Relaxed point defects in Zn3Ta2O8 (C2/c)

Each is one defect in a periodic cell, named by the atoms that it adds and removes. Nearby atoms may have rearranged, and its site needn't be the most stable one. Unless it was free, the lattice is the bulk crystal's, which may come from another functional.

One interstitial Ta atom (O64Ta17Zn24, charge +5), loosely relaxed in r2SCAN:
105
Lattice="-4.6877 0 -8.5331 8.8657 -8.4105 -0.0038 -8.8657 -8.4105 0.0038" pbc="T T T"
Zn -3.297 -12.766 -8.481
Zn -3.352 -4.41 -8.522
Zn -10.547 -8.271 -8.411
Zn -6.179 -3.955 -8.417
O -4.817 -11.431 -7.763
O -0.09 -7.354 -7.755
O -9.048 -7.267 -7.694
O -4.705 -16.057 -7.569
O -0.371 -11.753 -7.65
O -8.824 -11.683 -7.572
Ta -6.727 -11.659 -7.585
O -4.82 -7.523 -7.623
O -4.605 -3.13 -7.632
Ta -4.426 -9.442 -7.48
O -6.719 -9.632 -7.39
O -2.576 -9.448 -7.366
Ta -0.13 -5.552 -7.394
Ta -8.981 -5.389 -7.431
O -6.987 -13.575 -7.305
O 2.263 -9.569 -7.268
O -2.095 -5.206 -7.312
Ta -4.453 -1.28 -7.311
O -2.235 -13.733 -7.219
O -11.421 -9.548 -7.239
O -7.098 -5.217 -7.245
Zn -1.244 -10.566 -6.432
Zn 3.237 -6.417 -6.403
Zn -5.775 -6.333 -6.39
Zn -1.206 -2.232 -6.341
O -6.683 -11.431 -5.576
O -4.849 -9.439 -5.566
O -0.46 -13.68 -5.454
O -8.807 -9.447 -5.451
O -0.025 -9.395 -5.48
O -0.389 -5.439 -5.486
O -4.449 -5.217 -5.498
O -4.41 -13.602 -5.442
O 4.013 -9.587 -5.409
Ta 1.872 -9.546 -5.35
Ta -2.52 -13.844 -5.294
Ta -2.57 -5.333 -5.343
Ta -6.939 -9.471 -5.214
O 2.197 -7.508 -5.159
O -2.474 -7.225 -5.177
O -2.323 -11.647 -5.139
O -6.706 -7.525 -5.132
O -2.226 -3.34 -5.139
O -2.479 -15.683 -4.996
O 1.946 -11.407 -4.975
Zn -0.899 -8.041 -4.407
Zn 0.672 -12.712 -4.28
Zn -5.493 -12.434 -4.321
Zn -3.785 -8.412 -4.316
Zn -9.797 -8.218 -4.284
Zn -5.379 -3.964 -4.323
Zn 5.116 -8.643 -4.165
Zn 0.259 -4.991 -3.697
O -2.25 -9.353 -3.457
O -6.718 -5.289 -3.415
O 2.186 -5.281 -3.446
O -2.366 -5.091 -3.384
O -2.188 -1.133 -3.434
O -2.367 -13.436 -3.255
Ta -2.309 -11.175 -3.323
O -6.817 -9.394 -3.34
O 1.907 -9.163 -3.349
Ta 2.329 -7.18 -3.181
Ta -6.608 -7.119 -3.112
O 0.104 -7.024 -3.081
Ta -2.165 -2.989 -3.134
O -0.387 -11.574 -2.973
O -4.278 -11.47 -3.005
O 4.191 -7.367 -3.008
O -8.684 -7.35 -2.982
O -4.723 -7.326 -3.037
O -0.272 -3.266 -2.989
O -4.265 -3.119 -3.024
Zn 1.017 -10.378 -2.142
Zn 5.442 -6.256 -2.065
Zn -3.424 -6.155 -2.131
Zn 0.997 -2.105 -2.104
Zn -1.074 -13.073 -1.817
O 2.268 -11.542 -1.185
O -6.898 -7.36 -1.205
O 6.827 -7.372 -1.212
O -2.11 -7.329 -1.249
O 1.894 -7.249 -1.247
O -2.537 -3.058 -1.203
O -2.387 -11.561 -1.066
Ta -4.677 -11.453 -1.082
Ta 4.185 -11.439 -1.097
Ta -0.233 -7.165 -1.116
O 2.341 -3.191 -1.143
Ta -0.134 -15.843 -1.011
O 0.036 -9.214 -0.905
O -4.412 -5.065 -0.87
O -4.524 -9.612 -0.753
O 4.332 -9.559 -0.847
O -0.175 -5.32 -0.755
O 4.506 -5.054 -0.82
O 0.096 -0.973 -0.818
O 0.04 -13.925 -0.657
Zn 5.915 -8.73 -0.107
Zn -3.081 -8.49 -0.07
Zn 3.062 -8.251 -0.104

One interstitial Ta atom (O64Ta17Zn24, charge +4, atomic moments summing to 0.8 μB), loosely relaxed in r2SCAN:
105
Lattice="-4.6877 0 -8.5331 8.8657 -8.4105 -0.0038 -8.8657 -8.4105 0.0038" pbc="T T T"
Zn -3.331 -12.711 -8.419
Zn -10.546 -8.278 -8.416
Zn -6.169 -3.975 -8.425
O -0.107 -7.359 -7.755
O -4.755 -11.392 -7.689
O -9.055 -7.264 -7.695
O -4.71 -16.056 -7.567
O -8.898 -11.71 -7.583
Ta -6.757 -11.686 -7.606
O -0.357 -11.746 -7.644
O -4.814 -7.51 -7.636
O -4.607 -3.129 -7.638
Ta -4.42 -9.465 -7.474
O -6.684 -9.612 -7.406
O -2.56 -9.447 -7.353
Ta -0.145 -5.546 -7.403
Ta -8.98 -5.388 -7.426
O -7.037 -13.61 -7.279
O 2.259 -9.567 -7.267
O -7.094 -5.222 -7.251
O -2.126 -5.221 -7.312
Ta -4.457 -1.277 -7.319
O -2.226 -13.711 -7.208
O -11.428 -9.543 -7.233
Zn -1.249 -10.579 -6.409
Zn -5.784 -6.362 -6.392
Zn 3.22 -6.409 -6.407
Zn -1.217 -2.249 -6.345
O -4.844 -9.401 -5.561
O -0.444 -13.689 -5.453
O -6.647 -11.445 -5.521
O -8.815 -9.457 -5.469
O -0.022 -9.395 -5.473
O -0.418 -5.435 -5.482
O -4.466 -5.23 -5.495
O -4.404 -13.635 -5.433
O 4.017 -9.58 -5.414
Ta -2.515 -13.826 -5.275
Ta -6.937 -9.52 -5.252
Ta 1.872 -9.546 -5.348
Ta -2.584 -5.336 -5.344
O 2.199 -7.514 -5.157
O -2.475 -7.224 -5.169
O -2.314 -11.66 -5.125
O -6.724 -7.534 -5.135
O -2.255 -3.339 -5.14
O -2.457 -15.674 -4.992
O 1.95 -11.41 -4.982
Zn -0.903 -8.045 -4.398
Zn 0.67 -12.71 -4.268
Zn -5.479 -12.439 -4.312
Zn -3.786 -8.407 -4.311
Zn -9.782 -8.223 -4.298
Zn -5.384 -3.977 -4.319
Zn 5.13 -8.62 -4.188
Zn 0.269 -4.985 -3.713
O -2.249 -9.347 -3.458
O -6.823 -9.388 -3.363
O -6.719 -5.299 -3.42
O 2.182 -5.296 -3.448
O -2.375 -5.088 -3.381
O -2.191 -1.135 -3.444
Ta -2.323 -11.172 -3.282
O 1.923 -9.174 -3.347
O -2.347 -13.437 -3.243
Ta 2.331 -7.188 -3.174
Ta -6.616 -7.14 -3.136
O 0.111 -7.04 -3.08
Ta -2.168 -2.989 -3.135
O -0.373 -11.571 -2.974
O -4.297 -11.467 -3.03
O 4.198 -7.366 -3.009
O -8.691 -7.343 -2.985
O -4.726 -7.322 -3.031
O -0.274 -3.263 -3.003
O -4.272 -3.123 -3.021
Zn -3.411 -14.657 -2.066
Zn 1.019 -10.38 -2.141
Zn -3.427 -6.157 -2.13
Zn 1.009 -2.097 -2.128
Zn -1.068 -13.03 -1.773
O -2.439 -11.502 -1.171
O 2.273 -11.542 -1.174
O -6.898 -7.388 -1.218
O 6.829 -7.375 -1.21
O -2.108 -7.321 -1.243
O 1.907 -7.25 -1.244
O 2.346 -3.178 -1.166
O -2.53 -3.062 -1.205
Ta -4.659 -11.447 -1.081
Ta 4.182 -11.441 -1.091
Ta -0.226 -7.167 -1.108
Ta -0.129 -15.829 -1.012
O 4.339 -9.56 -0.856
O 0.058 -9.206 -0.908
O -4.41 -5.064 -0.868
O -0.155 -5.312 -0.775
O 4.505 -5.056 -0.837
O 0.097 -0.971 -0.825
O 0.072 -13.924 -0.655
O -4.526 -9.602 -0.748
Zn 5.912 -8.722 -0.107
Zn -3.073 -8.488 -0.056
Zn 3.057 -8.267 -0.095
Zn 1.349 -4.387 -0.008

O in place of one Zn atom (O65Ta16Zn23, charge +2), loosely relaxed in r2SCAN:
104
Lattice="-4.6877 0 -8.5331 8.8657 -8.4105 -0.0038 -8.8657 -8.4105 0.0038" pbc="T T T"
Zn -6.162 -12.412 -8.456
Zn -1.642 -8.193 -8.476
Zn -6.811 -3.365 -7.883
O -4.707 -3.309 -7.859
O -8.985 -7.317 -7.799
O -0.066 -7.315 -7.76
O -0.181 -11.724 -7.652
O -4.602 -11.445 -7.736
O -4.744 -15.944 -7.581
O -9.208 -11.787 -7.644
O -4.681 -7.509 -7.646
Ta -8.988 -5.473 -7.477
Ta -0.115 -5.435 -7.464
O 2.286 -9.774 -7.356
O -11.465 -9.506 -7.351
Ta -4.462 -0.979 -7.443
O -2.168 -13.7 -7.31
O -7.063 -13.641 -7.263
Ta -4.471 -9.614 -7.336
O -6.564 -9.453 -7.291
O -2.58 -9.446 -7.299
O -2.143 -5.476 -7.263
O -7.088 -5.2 -7.265
Zn -1.256 -10.64 -6.42
Zn -5.749 -6.353 -6.444
Zn 3.108 -6.323 -6.366
Zn -1.3 -2.248 -6.402
O -0.423 -13.818 -5.513
O -4.411 -13.608 -5.531
O 4.034 -9.586 -5.537
O -8.88 -9.425 -5.548
O 0.041 -9.428 -5.527
O -0.394 -5.362 -5.484
O -4.444 -5.215 -5.53
Ta -7.009 -9.569 -5.363
O -4.806 -9.572 -5.443
Ta -2.541 -5.396 -5.392
Ta -2.521 -13.821 -5.329
Ta 1.907 -9.636 -5.283
O -2.228 -11.757 -5.161
O 2.227 -7.594 -5.177
O -6.634 -7.538 -5.159
O -2.269 -3.369 -5.161
O -2.507 -15.702 -5.085
O 1.973 -11.515 -5.084
O -6.88 -11.435 -5.074
O -2.485 -7.263 -4.994
Zn -0.909 -8.164 -4.351
Zn -5.332 -12.358 -4.344
Zn -9.825 -8.213 -4.336
Zn 0.694 -4.361 -4.285
Zn -5.371 -4.063 -4.281
Zn 0.639 -12.881 -4.227
Zn -3.723 -8.602 -4.159
Zn 5.107 -8.648 -4.199
O 2.233 -5.334 -3.553
O -2.16 -9.531 -3.46
O -6.673 -5.348 -3.453
O -2.208 -1.166 -3.514
O -2.395 -13.495 -3.38
O 2.002 -9.289 -3.363
O -6.921 -9.225 -3.392
O -2.416 -5.043 -3.361
Ta -2.148 -11.403 -3.171
Ta -6.542 -7.215 -3.182
Ta 2.309 -7.172 -3.21
Ta -2.136 -3.042 -3.151
O -8.739 -7.222 -3.067
O -4.307 -3.053 -3.051
O -0.247 -11.628 -3.041
O -4.234 -11.498 -3.047
O -4.671 -7.378 -2.959
O 4.183 -7.392 -3.028
O 0.19 -7.255 -3.029
O -0.244 -3.195 -3.033
Zn 1.037 -10.494 -2.16
Zn -3.358 -14.636 -2.133
Zn -7.845 -10.409 -2.142
Zn -3.345 -6.171 -2.107
O 2.377 -3.041 -1.325
Ta -0.187 -15.604 -1.175
O 2.312 -11.586 -1.199
O -2.47 -11.467 -1.238
O 6.797 -7.424 -1.232
O -6.962 -7.344 -1.232
O -1.979 -7.268 -1.195
O 1.95 -7.249 -1.24
O -2.536 -3.025 -1.234
Ta -4.653 -11.467 -1.085
Ta 4.2 -11.413 -1.142
Ta -0.083 -7.422 -1.079
O 0.061 -9.296 -0.921
O -4.407 -5.056 -0.9
O 4.535 -5.082 -0.912
O 0.027 -0.881 -0.868
O -4.462 -9.575 -0.811
O 4.289 -9.552 -0.8
O -0.142 -13.781 -0.738
O -0.17 -5.069 -0.625
Zn 5.863 -8.669 -0.061
Zn -2.952 -8.613 -0.111
Zn -5.783 -8.311 -0.06
Zn 1.368 -12.793 -0.002
O 0.665 -4.284 -0.018

O in place of one Zn atom (O65Ta16Zn23, charge -2), loosely relaxed in r2SCAN:
104
Lattice="-4.6877 0 -8.5331 8.8657 -8.4105 -0.0038 -8.8657 -8.4105 0.0038" pbc="T T T"
Zn -10.482 -8.252 -8.529
Zn -6.137 -12.416 -8.429
Zn -1.63 -8.213 -8.404
Zn -6.16 -3.845 -8.342
O -8.965 -7.27 -7.777
O -4.58 -11.453 -7.717
O -0.066 -7.283 -7.742
O -4.786 -15.93 -7.628
O -9.225 -11.775 -7.627
O -0.336 -11.751 -7.638
O -4.77 -7.507 -7.644
O -4.657 -2.996 -7.633
Ta -4.508 -9.578 -7.452
Ta -8.934 -5.415 -7.461
Ta -0.124 -5.399 -7.433
Ta -4.462 -1.196 -7.43
O -2.179 -13.746 -7.301
O -6.606 -9.538 -7.28
O 2.235 -9.516 -7.301
O -11.433 -9.408 -7.28
O -2.111 -5.524 -7.255
O -7.056 -13.63 -7.24
O -2.609 -9.434 -7.246
O -7.059 -5.195 -7.233
Zn -1.296 -10.614 -6.376
Zn -5.741 -6.376 -6.397
Zn 3.103 -6.387 -6.385
Zn -1.31 -2.213 -6.401
O -0.401 -13.762 -5.504
O -4.401 -13.66 -5.505
O -8.847 -9.453 -5.504
O -4.84 -9.504 -5.485
O 4.023 -9.514 -5.487
O 0.004 -9.438 -5.488
O -0.385 -5.303 -5.456
O -4.44 -5.245 -5.483
Ta 1.905 -9.601 -5.371
Ta -2.535 -5.392 -5.417
Ta -2.507 -13.815 -5.337
Ta -6.954 -9.6 -5.326
O -2.245 -11.775 -5.151
O 2.169 -7.566 -5.155
O -2.293 -3.352 -5.172
O 1.984 -11.478 -5.079
O -6.693 -7.533 -5.15
O -2.419 -15.683 -5.032
O -6.852 -11.461 -5.012
O -2.459 -7.253 -4.978
Zn -5.328 -12.435 -4.289
Zn -9.764 -8.241 -4.272
Zn -0.924 -8.203 -4.272
Zn -5.349 -4.001 -4.311
Zn 0.682 -12.798 -4.248
Zn -3.758 -8.578 -4.2
Zn 5.134 -8.611 -4.228
Zn 0.713 -4.411 -4.182
O -2.224 -9.561 -3.502
O 2.261 -5.374 -3.515
O -6.663 -5.328 -3.473
O -2.214 -1.162 -3.51
O -2.375 -13.48 -3.364
O 2.044 -9.292 -3.389
O -6.886 -9.235 -3.361
O -2.448 -5.031 -3.375
Ta -6.58 -7.196 -3.17
Ta 2.315 -7.24 -3.173
Ta -2.153 -3.047 -3.168
Ta -2.136 -11.415 -3.146
O -0.261 -3.145 -3.064
O -0.226 -11.572 -3.038
O -4.219 -11.514 -3.037
O -4.695 -7.361 -2.989
O 4.216 -7.378 -3.04
O -8.7 -7.251 -3.016
O 0.207 -7.29 -3.034
O -4.298 -3.044 -3.027
Zn -3.37 -14.61 -2.13
Zn -7.858 -10.429 -2.096
Zn 1.052 -10.385 -2.124
Zn -3.299 -6.226 -2.107
O 2.408 -3.034 -1.357
O -2.044 -7.464 -1.303
O 2.012 -7.446 -1.256
O 6.811 -7.37 -1.272
O 2.345 -11.565 -1.214
O -2.441 -11.45 -1.22
O -6.919 -7.257 -1.211
O -2.514 -2.995 -1.222
Ta -0.167 -15.598 -1.057
Ta -4.678 -11.442 -1.083
Ta 4.247 -11.398 -1.085
Ta -0.104 -7.129 -1.078
O -0.777 -5.242 -1.057
O 0.086 -9.248 -0.876
O 0.717 -5.361 -0.941
O 4.558 -5.061 -0.89
O -4.32 -5.043 -0.897
O 0.083 -0.829 -0.876
O -0.116 -13.726 -0.757
O -4.501 -9.559 -0.774
O 4.33 -9.539 -0.765
Zn -2.941 -8.651 -0.118
Zn 5.881 -8.581 -0.068
Zn 1.404 -12.774 -0.006

O in place of one Zn atom (O65Ta16Zn23, charge -4), loosely relaxed in r2SCAN:
104
Lattice="-4.6877 0 -8.5331 8.8657 -8.4105 -0.0038 -8.8657 -8.4105 0.0038" pbc="T T T"
Zn -3.292 -12.828 -8.451
Zn 1.193 -8.51 -8.522
Zn -6.12 -3.963 -8.438
O -4.58 -11.374 -7.946
O -8.959 -7.367 -7.76
O -0.194 -7.256 -7.803
O -4.666 -15.988 -7.706
O -9.28 -11.74 -7.723
O -4.808 -7.525 -7.692
O -4.58 -3.018 -7.741
O -0.311 -11.892 -7.59
Ta -4.472 -9.534 -7.533
Ta -0.065 -5.385 -7.504
O -7.138 -13.547 -7.417
O -2.582 -9.41 -7.433
Ta -8.93 -5.503 -7.386
Ta -4.502 -1.115 -7.412
O -2.117 -13.839 -7.332
O -6.629 -9.578 -7.333
O -11.45 -9.451 -7.326
O 2.27 -9.516 -7.288
O -2.28 -5.294 -7.329
O -7.027 -5.239 -7.272
Zn -1.276 -10.575 -6.51
Zn -5.739 -6.425 -6.409
Zn -1.308 -2.212 -6.432
O -4.256 -13.175 -5.93
O -4.823 -9.525 -5.569
O -0.009 -9.438 -5.565
O -0.467 -5.284 -5.551
O -0.387 -13.842 -5.475
O -8.841 -9.505 -5.494
O 4.03 -9.494 -5.461
O -4.468 -5.234 -5.494
Ta -2.644 -13.826 -5.372
Ta -6.935 -9.695 -5.383
Ta -2.559 -5.393 -5.401
Ta 1.898 -9.49 -5.322
O -2.433 -15.721 -5.176
O -2.088 -11.77 -5.191
O -6.721 -7.588 -5.199
O -2.332 -3.322 -5.192
O -6.87 -11.539 -5.069
O 2.041 -7.568 -5.096
O -2.469 -7.261 -5.071
O 1.941 -11.419 -5.003
Zn -5.37 -12.759 -4.405
Zn -9.819 -8.219 -4.364
Zn 0.629 -12.747 -4.265
Zn -0.916 -8.235 -4.33
Zn -5.405 -3.979 -4.324
Zn -3.772 -8.607 -4.249
Zn 0.616 -4.424 -4.225
Zn 4.99 -8.363 -4.139
O 4.207 -6.396 -3.987
O -2.246 -9.566 -3.543
O -6.706 -5.356 -3.53
O -2.323 -1.092 -3.513
O -2.376 -13.475 -3.405
O -6.812 -9.304 -3.418
O -2.449 -5.038 -3.417
O 1.958 -9.252 -3.333
O 2.042 -5.257 -3.307
Ta -2.16 -11.456 -3.231
Ta -6.64 -7.223 -3.231
Ta 2.458 -7.143 -3.236
Ta -2.221 -2.955 -3.224
O -4.292 -11.55 -3.126
O -4.722 -7.367 -3.086
O 0.128 -7.212 -3.103
O -0.322 -3.103 -3.114
O -0.264 -11.572 -2.98
O -8.705 -7.363 -3.044
O -4.317 -3.09 -3.009
O 4.004 -7.957 -2.264
Zn -7.868 -10.39 -2.18
Zn 5.305 -6.303 -2.242
Zn -3.385 -6.223 -2.187
Zn 1.069 -10.431 -2.102
O -2.522 -11.494 -1.274
O -2.095 -7.391 -1.313
O -6.912 -7.31 -1.276
O 6.775 -7.319 -1.252
O -2.486 -3.121 -1.27
O 2.314 -3.122 -1.296
O 2.368 -11.611 -1.191
Ta -4.645 -11.45 -1.188
Ta -0.163 -7.139 -1.192
O 1.832 -7.149 -1.244
Ta -0.197 -15.627 -1.044
Ta 4.271 -11.528 -1.035
O 0.045 -9.199 -0.966
O 4.43 -5.06 -0.97
O -4.531 -9.562 -0.886
O -4.321 -5.136 -0.875
O 0.037 -0.891 -0.923
O -0.053 -13.746 -0.847
O -0.19 -5.274 -0.813
O 4.461 -9.754 -0.485
Zn 3.125 -8.25 -0.31
Zn -2.972 -8.658 -0.134
Zn 1.377 -4.339 -0.099
Zn -1.39 -12.459 -0.001
Zn -5.823 -8.259 -0.016

O in place of one Zn atom (O65Ta16Zn23, charge +1, atomic moments summing to 0.9 μB), loosely relaxed in r2SCAN:
104
Lattice="-4.6877 0 -8.5331 8.8657 -8.4105 -0.0038 -8.8657 -8.4105 0.0038" pbc="T T T"
O -4.102 -4.273 -8.516
Zn -6.159 -12.418 -8.43
Zn -1.634 -8.169 -8.443
Zn -6.855 -3.355 -7.877
O -9.001 -7.322 -7.81
O -0.036 -7.318 -7.757
O -4.807 -3.25 -7.829
O -0.194 -11.719 -7.656
O -4.597 -11.439 -7.732
O -4.756 -15.983 -7.595
O -9.215 -11.796 -7.645
O -4.686 -7.516 -7.628
Ta -8.996 -5.481 -7.49
Ta -0.118 -5.43 -7.453
Ta -4.47 -1.038 -7.467
O 2.257 -9.748 -7.352
O -11.468 -9.521 -7.37
O -2.176 -13.699 -7.309
Ta -4.474 -9.603 -7.331
O -6.565 -9.463 -7.289
O -2.582 -9.439 -7.29
O -2.107 -5.552 -7.264
O -7.116 -5.206 -7.25
O -7.052 -13.649 -7.249
Zn -1.261 -10.634 -6.413
Zn 3.11 -6.35 -6.378
Zn -5.749 -6.34 -6.447
Zn -1.301 -2.26 -6.402
O -8.877 -9.43 -5.553
O -0.43 -13.822 -5.521
O -4.413 -13.627 -5.525
O 4.03 -9.567 -5.545
O 0.041 -9.429 -5.514
O -0.375 -5.341 -5.471
O -4.419 -5.241 -5.532
Ta -7.002 -9.569 -5.361
O -4.803 -9.564 -5.44
Ta -2.511 -5.408 -5.415
Ta -2.522 -13.817 -5.326
Ta 1.909 -9.624 -5.285
O -2.23 -11.76 -5.163
O 2.222 -7.59 -5.157
O -6.637 -7.536 -5.17
O -2.286 -3.372 -5.17
O -2.496 -15.702 -5.09
O 1.978 -11.504 -5.093
O -6.868 -11.431 -5.061
O -2.468 -7.267 -4.973
Zn 0.645 -12.876 -4.251
Zn -5.327 -12.365 -4.338
Zn -9.817 -8.218 -4.336
Zn -0.897 -8.165 -4.326
Zn 0.707 -4.361 -4.263
Zn -5.348 -4.057 -4.332
Zn -3.714 -8.604 -4.155
Zn 5.113 -8.642 -4.21
O -2.149 -9.534 -3.451
O -6.664 -5.344 -3.479
O 2.245 -5.335 -3.53
O -2.207 -1.168 -3.527
O -2.379 -13.503 -3.38
O 1.998 -9.287 -3.355
O -6.918 -9.218 -3.395
O -2.402 -5.036 -3.359
Ta -2.141 -11.407 -3.164
Ta -6.54 -7.208 -3.193
Ta 2.313 -7.167 -3.194
Ta -2.134 -3.049 -3.158
O -4.21 -11.51 -3.056
O -8.733 -7.221 -3.069
O -4.321 -3.05 -3.063
O -0.234 -11.632 -3.05
O -4.671 -7.375 -2.965
O 4.187 -7.398 -3.023
O 0.194 -7.251 -3.008
O -0.246 -3.18 -3.038
Zn -3.354 -14.635 -2.133
Zn 1.021 -10.479 -2.147
Zn -7.837 -10.416 -2.144
Zn -3.343 -6.159 -2.124
O 2.41 -3.029 -1.355
O 6.805 -7.43 -1.257
Ta -0.18 -15.615 -1.169
O 2.305 -11.585 -1.204
O -2.438 -11.478 -1.239
Ta 4.198 -11.406 -1.154
O -6.951 -7.334 -1.243
O -1.983 -7.263 -1.194
O 1.948 -7.245 -1.223
O -2.555 -3.012 -1.246
Ta -4.66 -11.472 -1.095
Ta -0.089 -7.379 -1.055
O 0.069 -9.269 -0.908
O 4.55 -5.086 -0.912
O -4.411 -5.05 -0.909
O 0.033 -0.872 -0.887
O -4.431 -9.58 -0.826
O 4.275 -9.548 -0.801
O -0.136 -13.787 -0.726
O -0.276 -5.079 -0.581
Zn 5.861 -8.659 -0.073
Zn -2.945 -8.61 -0.111
Zn -5.774 -8.349 -0.103
Zn 1.367 -12.788 -0.001

O in place of one Zn atom (O65Ta16Zn23, charge -1, atomic moments summing to 0.9 μB), loosely relaxed in r2SCAN:
104
Lattice="-4.6877 0 -8.5331 8.8657 -8.4105 -0.0038 -8.8657 -8.4105 0.0038" pbc="T T T"
Zn -6.14 -12.416 -8.435
Zn -1.619 -8.198 -8.419
Zn -6.274 -3.68 -8.22
O -8.964 -7.274 -7.781
O -0.054 -7.287 -7.756
O -4.574 -11.446 -7.722
O -4.74 -7.495 -7.655
O -4.796 -15.935 -7.63
O -9.227 -11.778 -7.634
O -0.306 -11.745 -7.647
O -4.638 -3 -7.631
Ta -8.937 -5.418 -7.475
Ta -4.498 -9.592 -7.404
Ta -0.117 -5.405 -7.442
Ta -4.445 -1.189 -7.427
O -2.17 -13.734 -7.31
O 2.229 -9.559 -7.318
O -6.589 -9.51 -7.271
O -11.424 -9.404 -7.272
O -2.605 -9.428 -7.27
O -2.119 -5.532 -7.256
O -7.042 -5.202 -7.284
O -7.056 -13.624 -7.24
Zn -1.29 -10.618 -6.396
Zn -5.734 -6.367 -6.394
Zn 3.102 -6.384 -6.394
Zn -1.308 -2.221 -6.404
O -0.392 -13.762 -5.519
O -4.407 -13.658 -5.501
O -8.85 -9.456 -5.505
O -4.82 -9.525 -5.471
O 4.015 -9.496 -5.489
O 0.004 -9.429 -5.507
O -0.386 -5.311 -5.465
O -4.432 -5.244 -5.479
Ta 1.901 -9.603 -5.38
Ta -2.528 -5.399 -5.409
Ta -2.511 -13.802 -5.345
Ta -6.966 -9.597 -5.316
O -2.242 -11.764 -5.157
O 2.159 -7.558 -5.155
O -6.674 -7.539 -5.153
O -2.29 -3.361 -5.168
O -2.411 -15.672 -5.051
O 1.981 -11.479 -5.089
O -6.849 -11.462 -5.02
O -2.466 -7.255 -4.974
Zn -5.331 -12.434 -4.283
Zn 5.154 -8.59 -4.251
Zn -9.767 -8.23 -4.281
Zn -0.918 -8.196 -4.304
Zn -5.353 -4 -4.316
Zn 0.676 -12.81 -4.248
Zn -3.743 -8.589 -4.174
Zn 0.712 -4.4 -4.21
O -2.197 -9.552 -3.488
O 2.233 -5.367 -3.472
O -6.659 -5.327 -3.479
O -2.209 -1.161 -3.518
O -2.372 -13.475 -3.375
O 2.009 -9.282 -3.395
O -6.885 -9.237 -3.362
O -2.404 -5.043 -3.351
Ta -6.581 -7.192 -3.169
Ta 2.336 -7.24 -3.185
Ta -2.152 -3.042 -3.175
Ta -2.135 -11.413 -3.142
O 4.223 -7.368 -3.051
O -0.226 -11.583 -3.038
O -4.219 -11.505 -3.042
O -4.694 -7.376 -2.98
O -8.694 -7.251 -3.024
O 0.177 -7.247 -3.023
O -0.259 -3.17 -3.041
O -4.291 -3.055 -3.031
Zn -3.359 -14.601 -2.131
Zn -7.855 -10.432 -2.094
Zn 1.053 -10.409 -2.138
Zn -3.326 -6.226 -2.125
O 2.397 -3.07 -1.358
O -2.041 -7.462 -1.28
O 1.988 -7.478 -1.276
O 6.809 -7.38 -1.285
O 2.336 -11.564 -1.211
O -2.439 -11.446 -1.221
O -6.923 -7.251 -1.213
O -2.521 -3.002 -1.225
Ta -0.173 -15.602 -1.062
Ta -4.683 -11.447 -1.09
Ta 4.237 -11.397 -1.093
Ta -0.121 -7.284 -1.091
O 0.043 -9.261 -0.894
O -0.658 -5.206 -0.939
O 4.552 -5.061 -0.9
O -4.332 -5.05 -0.908
O 0.091 -0.831 -0.871
O -0.128 -13.729 -0.757
O -4.516 -9.562 -0.781
O 4.325 -9.54 -0.784
O 0.673 -5.316 -0.811
Zn -2.974 -8.662 -0.087
Zn 5.887 -8.596 -0.081
Zn 1.4 -12.795 -0.021
Zn -5.802 -8.248 -0.001
